Relaxed surfaces of B6Sb (R-3m)

Miller indices refer to the conventional cell with roughly a = 6.4 Å, c = 12.0 Å. A slab's termination, or an adsorbate's site, needn't be the most stable one. Unless it was free, the lattice is the bulk crystal's, which may come from another functional.

A (10-11) slab (72 B and 12 Sb atoms), relaxed in r2SCAN+rVV10:
84
Lattice="6.4372 0 0 0 8.8424 0 0 0 28.337" pbc="T T F"
Sb 3.215 2.984 6.804
Sb 6.434 5.528 6.831
B 6.434 1.568 7.809
B 3.215 5.163 7.836
B 3.215 6.966 7.832
B 6.434 3.357 7.901
B 1.466 2.333 8.18
B 4.964 2.333 8.18
B 1.755 6.214 8.163
B 4.675 6.214 8.163
B 1.036 0.563 8.843
B 5.394 0.563 8.843
B 2.21 7.95 8.929
B 4.22 7.95 8.929
B 2.208 4.886 9.287
B 4.222 4.886 9.287
B 0.977 3.612 9.386
B 5.453 3.612 9.386
B 1.391 1.985 9.922
B 5.039 1.985 9.922
B 1.823 6.494 9.93
B 4.607 6.494 9.93
B 6.434 1.021 10.287
B 3.215 5.647 10.518
B 3.215 7.388 10.651
B 6.434 2.785 10.754
Sb 3.215 1.889 11.069
Sb 6.434 6.35 11.065
Sb 3.215 4.315 12.206
Sb 6.434 8.754 12.158
B 6.434 3.249 12.545
B 3.215 7.811 12.479
B 6.434 5.074 12.816
B 3.215 0.741 12.891
B 1.36 4.153 13.289
B 5.07 4.153 13.289
B 1.842 8.634 13.289
B 4.588 8.634 13.289
B 2.234 7.028 14.005
B 4.196 7.028 14.005
B 0.972 2.603 14.1
B 5.458 2.603 14.1
B 0.972 5.696 14.193
B 5.458 5.696 14.193
B 2.234 1.271 14.289
B 4.196 1.271 14.289
B 1.359 4.146 15.004
B 5.07 4.146 15.004
B 1.843 8.508 15.005
B 4.587 8.508 15.005
B 3.215 7.559 15.402
B 6.434 3.225 15.477
B 6.434 5.05 15.748
B 3.215 0.488 15.815
Sb 3.215 3.984 16.087
Sb 6.434 8.387 16.135
Sb 6.434 1.949 17.228
Sb 3.215 6.409 17.225
B 6.434 5.513 17.54
B 3.215 0.911 17.643
B 3.215 2.651 17.774
B 6.434 7.278 18.006
B 1.823 1.805 18.363
B 4.607 1.805 18.363
B 1.391 6.314 18.372
B 5.039 6.314 18.372
B 0.977 4.687 18.908
B 5.453 4.687 18.908
B 2.208 3.414 19.006
B 4.222 3.414 19.006
B 2.211 0.35 19.363
B 4.219 0.35 19.363
B 1.036 7.737 19.45
B 5.394 7.737 19.45
B 1.754 2.087 20.13
B 4.676 2.087 20.13
B 1.466 5.968 20.113
B 4.964 5.968 20.113
B 6.434 4.943 20.392
B 3.215 1.335 20.461
B 3.215 3.14 20.458
B 6.434 6.732 20.484
Sb 6.434 2.773 21.461
Sb 3.215 5.32 21.491

A (10-14) slab (48 B and 8 Sb atoms), relaxed in r2SCAN+rVV10:
56
Lattice="6.4372 0 0 0 8.4466 0 0 0 25.8327" pbc="T T F"
B 3.219 1.811 7.601
Sb 0 3.354 7.801
B 2.421 0.449 7.875
B 4.016 0.449 7.875
B 1.722 1.973 8.441
B 4.716 1.973 8.441
B 3.219 2.936 8.926
B 3.219 7.895 9.061
B 1.793 0.437 9.477
B 4.644 0.437 9.477
Sb 3.219 5.28 9.664
B 0 4.248 9.972
B 2.245 2.032 10.169
B 4.193 2.032 10.169
Sb 0 7.884 10.212
B 3.219 0.427 10.628
B 0.987 3.076 10.893
B 5.45 3.076 10.893
B 1.401 4.808 10.931
B 5.036 4.808 10.931
B 0 5.81 11.029
B 0 2.805 12.321
B 3.219 8.101 12.314
B 1.374 3.855 12.412
B 5.063 3.855 12.412
Sb 0 0.672 12.624
B 0.978 5.565 12.578
B 5.459 5.565 12.578
Sb 3.219 3.124 13.209
B 2.24 6.678 13.255
B 4.197 6.678 13.255
B 1.845 8.388 13.421
B 4.593 8.388 13.421
B 3.219 0.991 13.512
B 0 4.142 13.519
B 3.219 6.433 14.803
B 2.231 0.719 14.939
B 4.206 0.719 14.939
B 1.818 7.434 14.902
B 4.619 7.434 14.902
B 0 3.369 15.205
Sb 3.219 4.359 15.621
B 0.974 1.763 15.664
B 5.463 1.763 15.664
B 3.219 7.994 15.861
Sb 0 6.962 16.169
B 1.426 3.359 16.355
B 5.012 3.359 16.355
B 0 4.347 16.771
B 0 0.86 16.907
B 1.497 1.823 17.392
B 4.94 1.823 17.392
Sb 3.219 0.442 18.032
B 0.797 3.347 17.958
B 5.64 3.347 17.958
B 0 1.985 18.232

A (10-10) slab (72 B and 12 Sb atoms), relaxed in r2SCAN+rVV10:
84
Lattice="6.4372 0 0 0 12.0351 0 0 0 25.4296" pbc="T T F"
Sb 0 6.236 7.334
B 3.219 8.075 7.722
B 1.309 0.36 7.929
B 5.128 0.36 7.929
B 1.466 10.793 8.11
B 4.971 10.793 8.11
B 1.758 7.458 8.295
B 4.679 7.458 8.295
B 0 1.334 8.36
B 3.219 6.463 8.392
B 2.294 9.351 8.5
B 4.143 9.351 8.5
Sb 3.219 3.783 8.651
B 0 11.556 8.666
Sb 3.219 0.882 8.857
B 0 4.604 9.176
B 0 2.659 9.593
B 2.179 6.594 9.828
B 4.258 6.594 9.828
B 1.383 3.79 9.942
B 5.054 3.79 9.942
B 1.819 8.313 9.875
B 4.618 8.313 9.875
B 3.219 9.394 10.189
B 0.954 5.488 10.399
B 5.483 5.488 10.399
B 3.219 7.725 10.709
Sb 0 8.716 10.946
Sb 0 11.345 10.867
B 3.219 0.342 11.097
B 0.986 2.597 11.302
B 5.451 2.597 11.302
B 1.364 4.323 11.61
B 5.073 4.323 11.61
B 3.219 10.598 11.577
B 1.859 11.699 11.92
B 4.578 11.699 11.92
B 0 5.433 12.011
B 2.234 1.444 12.096
B 4.203 1.444 12.096
B 0 3.648 12.366
Sb 3.219 4.682 12.623
Sb 3.219 7.353 12.806
B 0 8.387 13.064
B 2.234 10.591 13.333
B 4.203 10.591 13.333
B 0 6.602 13.418
B 1.859 0.337 13.51
B 4.578 0.337 13.51
B 1.364 7.712 13.819
B 5.073 7.712 13.819
B 3.219 1.437 13.853
B 0.986 9.438 14.128
B 5.451 9.438 14.128
B 3.219 11.693 14.333
Sb 0 3.319 14.484
Sb 0 0.69 14.562
B 3.219 4.31 14.721
B 0.954 6.547 15.031
B 5.483 6.547 15.031
B 3.219 2.641 15.241
B 1.383 8.245 15.487
B 5.054 8.245 15.487
B 1.819 3.722 15.555
B 4.618 3.722 15.555
B 2.179 5.441 15.601
B 4.258 5.441 15.601
B 0 9.377 15.837
B 0 7.431 16.253
Sb 3.219 11.154 16.573
B 0 0.48 16.763
Sb 3.219 8.252 16.778
B 2.294 2.684 16.929
B 4.143 2.684 16.929
B 3.219 5.572 17.038
B 1.758 4.577 17.134
B 4.679 4.577 17.134
B 0 10.701 17.07
B 1.466 1.242 17.319
B 4.971 1.242 17.319
B 1.309 11.675 17.501
B 5.128 11.675 17.501
B 3.219 3.96 17.707
Sb 0 5.799 18.096

A (02-21) slab (48 B and 8 Sb atoms), relaxed in r2SCAN+rVV10:
56
Lattice="6.4372 0 0 -3.2186 8.2358 0 0 0 23.7504" pbc="T T F"
Sb 3.219 0.924 7.046
B -1.265 4.105 7.066
B 1.265 4.105 7.066
B 0 3.069 7.325
B -1.491 5.576 7.662
B 1.491 5.576 7.662
B 3.219 8.197 7.787
Sb 3.219 3.549 8.011
B 0 4.752 8.066
B 1.466 0.457 8.409
B 4.971 0.457 8.409
B 0 1.611 8.358
B -2.306 6.869 8.392
B 2.306 6.869 8.392
B -1.828 7.743 9.88
B 1.828 7.743 9.88
B 1.016 1.267 9.995
B 5.421 1.267 9.995
B 3.219 6.604 10.027
B 3.219 3.535 10.24
Sb 0 4.58 10.237
B 0 0.01 10.756
Sb 0 7.151 10.853
B 2.241 2.229 10.975
B 4.196 2.229 10.975
B 3.219 5.15 11.12
B 1.856 3.998 11.182
B 4.581 3.998 11.182
B 3.219 1.827 12.63
B 1.856 2.98 12.568
B 4.581 2.98 12.568
B 2.241 4.749 12.776
B 4.196 4.749 12.776
Sb 3.219 8.062 12.897
B 0 6.968 12.995
Sb 0 2.398 13.513
B 3.219 3.443 13.51
B 3.219 0.374 13.723
B -1.016 5.711 13.755
B 1.016 5.711 13.755
B -1.39 7.471 13.87
B 1.39 7.471 13.87
B -1.466 6.521 15.341
B 1.466 6.521 15.341
B 2.306 0.109 15.358
B 4.132 0.109 15.358
B 0 5.367 15.393
B 0 2.226 15.684
Sb 3.219 3.429 15.74
B 0 7.017 15.963
B 1.491 1.402 16.088
B 4.947 1.402 16.088
B 0 3.909 16.425
B 1.265 2.873 16.684
B 5.172 2.873 16.684
Sb 3.219 6.054 16.705

A (10-11) slab (144 B and 24 Sb atoms), relaxed in r2SCAN+rVV10:
168
Lattice="10.9373 0 0 3.36 10.4084 0 0 0 28.337" pbc="T T F"
Sb 4.476 3.251 6.807
Sb 11.459 4.354 6.781
Sb 11.625 8.455 6.807
Sb 7.671 9.558 6.781
B 6.072 0.432 7.812
B 1.275 0.92 7.787
B 7.531 1.494 7.808
B 2.283 5.636 7.812
B 8.423 6.125 7.787
B 3.742 6.698 7.808
B 2.721 1.973 7.879
B 9.869 7.177 7.879
B 6.063 2.232 8.14
B 3.993 5.074 8.14
B 13.211 7.436 8.14
B 11.142 10.278 8.14
B 2.757 0.181 8.158
B 1.026 2.558 8.158
B 9.906 5.385 8.158
B 8.175 7.763 8.158
B 10.786 1.168 8.821
B 8.22 4.692 8.821
B 6.998 6.372 8.821
B 4.432 9.896 8.821
B 8.917 1.26 8.907
B 7.734 2.884 8.907
B 5.128 6.464 8.907
B 3.946 8.089 8.907
B 5.257 1.083 9.263
B 2.652 4.66 9.263
B 12.405 6.287 9.263
B 9.801 9.864 9.263
B 3.503 1.329 9.364
B 2.348 2.915 9.364
B 10.651 6.533 9.364
B 9.497 8.119 9.364
B 2.431 0.036 9.899
B 7.969 0.09 9.907
B 0.789 2.292 9.899
B 6.329 2.341 9.907
B 9.579 5.241 9.899
B 4.18 5.294 9.907
B 2.541 7.546 9.907
B 7.937 7.496 9.899
B 0.83 0.597 10.265
B 7.979 5.801 10.265
B 6.465 0.718 10.497
B 2.676 5.922 10.497
B 7.871 1.741 10.627
B 4.082 6.946 10.627
B 2.256 1.635 10.731
B 9.405 6.839 10.731
Sb 5.136 3.731 11.042
Sb 10.573 3.708 11.047
Sb 6.784 8.912 11.047
Sb 12.284 8.935 11.042
Sb 7.081 5.147 12.135
Sb 14.229 10.351 12.135
Sb 12.535 5.137 12.183
Sb 8.746 10.341 12.183
B 2.629 1.906 12.522
B 8.212 1.989 12.455
B 9.777 7.11 12.522
B 4.423 7.194 12.455
B 4.103 2.98 12.793
B 11.252 8.184 12.793
B 9.643 3.032 12.869
B 5.855 8.236 12.869
B 4.161 1.335 13.266
B 9.683 1.363 13.266
B 2.556 3.54 13.266
B 8.067 3.582 13.266
B 11.31 6.54 13.266
B 5.894 6.567 13.266
B 9.705 8.744 13.266
B 4.279 8.786 13.266
B 8.154 0.734 13.981
B 7 2.321 13.981
B 4.366 5.938 13.981
B 3.211 7.525 13.981
B 2.68 0.736 14.078
B 1.531 2.314 14.078
B 9.828 5.94 14.078
B 8.68 7.518 14.078
B 5.18 2.556 14.17
B 4.031 4.134 14.17
B 12.329 7.761 14.17
B 11.18 9.338 14.17
B 10.649 2.55 14.267
B 9.494 4.136 14.267
B 6.86 7.754 14.267
B 5.705 9.34 14.267
B 4.154 1.33 14.981
B 9.581 1.288 14.981
B 2.55 3.535 14.981
B 7.965 3.508 14.981
B 5.792 6.492 14.981
B 11.303 6.535 14.981
B 4.176 8.712 14.981
B 9.698 8.739 14.981
B 8.005 1.839 15.379
B 4.216 7.043 15.379
B 2.608 1.891 15.455
B 9.756 7.095 15.455
B 4.082 2.964 15.725
B 11.231 8.169 15.725
B 9.437 2.881 15.793
B 5.648 8.085 15.793
Sb 6.779 4.927 16.113
Sb 12.262 4.938 16.065
Sb 8.473 10.142 16.065
Sb 13.927 10.132 16.113
Sb 1.575 1.139 17.205
Sb 7.076 1.162 17.201
Sb 8.724 6.343 17.205
Sb 3.287 6.366 17.201
B 4.455 3.236 17.517
B 11.604 8.44 17.517
B 9.777 3.129 17.621
B 5.988 8.333 17.621
B 11.183 4.153 17.751
B 7.395 9.357 17.751
B 5.881 4.274 17.983
B 13.03 9.478 17.983
B 11.319 2.529 18.341
B 5.922 2.578 18.349
B 4.28 4.834 18.349
B 9.68 4.78 18.341
B 7.53 7.733 18.341
B 13.071 7.783 18.349
B 5.891 9.985 18.341
B 11.429 10.038 18.349
B 4.363 1.955 18.884
B 3.208 3.541 18.884
B 11.512 7.159 18.884
B 10.357 8.746 18.884
B 4.058 0.21 18.984
B 1.454 3.788 18.984
B 11.207 5.415 18.984
B 8.603 8.992 18.984
B 9.914 1.986 19.34
B 8.731 3.61 19.34
B 6.125 7.19 19.34
B 4.943 8.815 19.34
B 9.428 0.179 19.427
B 6.862 3.703 19.427
B 5.639 5.383 19.427
B 3.073 8.907 19.427
B 5.685 2.312 20.089
B 11.585 2.639 20.108
B 3.954 4.69 20.089
B 9.866 5 20.108
B 12.834 7.516 20.089
B 7.797 7.843 20.108
B 11.102 9.894 20.089
B 6.077 10.205 20.108
B 3.99 2.897 20.369
B 10.117 3.377 20.44
B 11.576 4.439 20.436
B 11.139 8.102 20.369
B 6.329 8.581 20.44
B 7.787 9.643 20.436
B 5.436 3.95 20.461
B 12.585 9.154 20.461
Sb 2.235 1.619 21.441
Sb 9.383 6.823 21.441
Sb 6.189 0.517 21.466
Sb 2.4 5.721 21.466
